Relaxed structures: Fm-3m Ca(110) on P213 RuGe(110)

3 cells of Ca(110) on 2 of RuGe(110), with [1-1-2] along [1-10]; the film is strained by +0.7% and +0.7% in the plane and −0.1% along its normal. The learned potential PET-MAD placed the film on the substrate, for up to three pairs of terminations. DFT then relaxed up to 6 Å on each side of the interface, with the rest of the substrate held and the rest of the film rigid, and the same atoms of each slab alone.

The interface (Ca18Ge56Ru56), relaxed in r2SCAN+rVV10:
130
Lattice="0 6.8488 0 -9.6857 0 0 0 0 48" pbc="T T F"
Ge -7.942 0.163 7.073
Ge -3.099 0.163 7.073
Ru -5.469 0.81 7.703
Ru -0.626 0.81 7.703
Ge -9.012 2.879 7.685
Ge -4.169 2.879 7.685
Ru -6.639 3.296 8.465
Ru -1.796 3.296 8.465
Ru -8.964 5.174 8.533
Ru -4.121 5.174 8.533
Ge -6.458 5.678 9.073
Ge -1.615 5.678 9.073
Ru -7.86 0.894 9.411
Ru -3.018 0.894 9.411
Ge -5.602 1.656 9.978
Ge -0.759 1.656 9.978
Ge -8.05 3.453 10.431
Ge -3.208 3.453 10.431
Ru -5.492 4.269 11.03
Ru -0.65 4.269 11.03
Ge -8.892 6.213 11.037
Ge -4.049 6.213 11.037
Ru -9.051 1.712 11.948
Ru -4.208 1.712 11.948
Ru -6.647 6.841 11.898
Ru -1.805 6.841 11.898
Ge -6.472 2.304 12.757
Ge -1.629 2.304 12.757
Ru -7.885 4.303 12.757
Ru -3.042 4.303 12.757
Ge -5.635 5.137 13.349
Ge -0.792 5.137 13.349
Ge -8.056 0 13.877
Ge -3.213 0 13.877
Ru -5.464 0.834 14.469
Ru -0.621 0.834 14.469
Ge -8.894 2.832 14.469
Ge -4.051 2.832 14.469
Ru -6.643 3.424 15.303
Ru -1.8 3.424 15.303
Ru -9.065 5.137 15.347
Ru -4.222 5.137 15.347
Ru -7.885 0.878 16.181
Ru -3.042 0.878 16.181
Ge -6.472 5.729 16.181
Ge -1.629 5.729 16.181
Ge -5.635 1.712 16.774
Ge -0.792 1.712 16.774
Ge -8.056 3.424 17.301
Ge -3.213 3.424 17.301
Ru -5.464 4.258 17.894
Ru -0.621 4.258 17.894
Ge -8.894 6.257 17.894
Ge -4.051 6.257 17.894
Ru -6.643 0 18.728
Ru -1.8 0 18.728
Ru -9.065 1.712 18.772
Ru -4.222 1.712 18.772
Ge -6.472 2.304 19.606
Ge -1.629 2.304 19.606
Ru -7.885 4.303 19.606
Ru -3.042 4.303 19.606
Ge -5.635 5.137 20.198
Ge -0.792 5.137 20.198
Ge -8.056 0 20.726
Ge -3.213 0 20.726
Ru -5.464 0.834 21.318
Ru -0.621 0.834 21.318
Ge -8.894 2.832 21.318
Ge -4.051 2.832 21.318
Ru -6.643 3.424 22.152
Ru -1.8 3.424 22.152
Ru -9.065 5.137 22.196
Ru -4.222 5.137 22.196
Ru -7.885 0.878 23.03
Ru -3.042 0.878 23.03
Ge -6.472 5.729 23.03
Ge -1.629 5.729 23.03
Ge -5.635 1.712 23.622
Ge -0.792 1.712 23.622
Ge -8.056 3.424 24.15
Ge -3.213 3.424 24.15
Ru -5.464 4.258 24.742
Ru -0.621 4.258 24.742
Ge -8.894 6.257 24.742
Ge -4.051 6.257 24.742
Ru -6.605 0.028 25.578
Ru -1.797 0.019 25.563
Ru -9.055 1.72 25.603
Ru -4.209 1.717 25.629
Ru -7.901 4.329 26.395
Ru -3.073 4.306 26.425
Ge -1.635 2.341 26.465
Ge -6.434 2.358 26.522
Ge -0.825 5.133 27.043
Ge -5.626 5.118 27.075
Ge -3.249 0.001 27.505
Ge -8.029 0.08 27.488
Ru -0.583 0.854 28.12
Ru -5.438 0.911 28.288
Ge -8.909 2.907 28.258
Ge -4.006 2.886 28.367
Ru -1.663 3.376 28.935
Ru -6.641 3.496 28.907
Ru -9.052 5.298 28.928
Ru -4.19 5.237 29.047
Ru -2.904 0.833 29.781
Ru -7.933 0.939 29.81
Ge -6.597 5.734 29.807
Ge -1.647 5.628 29.906
Ge -0.659 1.606 30.503
Ge -5.908 2.089 30.66
Ca -8.724 3.929 31.329
Ca -3.005 3.222 31.413
Ca -4.636 6.655 31.706
Ca -7.933 0.696 32.635
Ca -1.539 6.543 32.913
Ca -5.64 3.546 33.469
Ca -1.743 2.842 35.05
Ca -4.891 0.3 35.318
Ca -8.321 4.995 35.335
Ca -8.148 1.593 37.194
Ca -4.92 3.876 37.194
Ca -1.691 6.159 37.194
Ca -4.913 0.448 39.127
Ca -1.685 2.731 39.127
Ca -8.142 5.014 39.127
Ca -8.14 1.591 41.006
Ca -4.912 3.874 41.006
Ca -1.683 6.157 41.006

The strained slab of Fm-3m Ca(110) alone (Ca18), relaxed in r2SCAN+rVV10:
18
Lattice="0 6.8488 0 -9.6857 0 0 0 0 23.04" pbc="T T F"
Ca -4.905 0.505 6.64
Ca -1.677 2.789 6.641
Ca -8.136 5.075 6.64
Ca -8.135 1.649 8.577
Ca -4.907 3.93 8.577
Ca -1.679 6.214 8.578
Ca -4.911 0.506 10.506
Ca -1.682 2.789 10.506
Ca -8.139 5.072 10.506
Ca -8.145 1.647 12.489
Ca -4.916 3.93 12.489
Ca -1.687 6.213 12.489
Ca -4.91 0.501 14.422
Ca -1.681 2.784 14.422
Ca -8.138 5.067 14.422
Ca -8.137 1.645 16.3
Ca -4.909 3.928 16.3
Ca -1.68 6.21 16.3
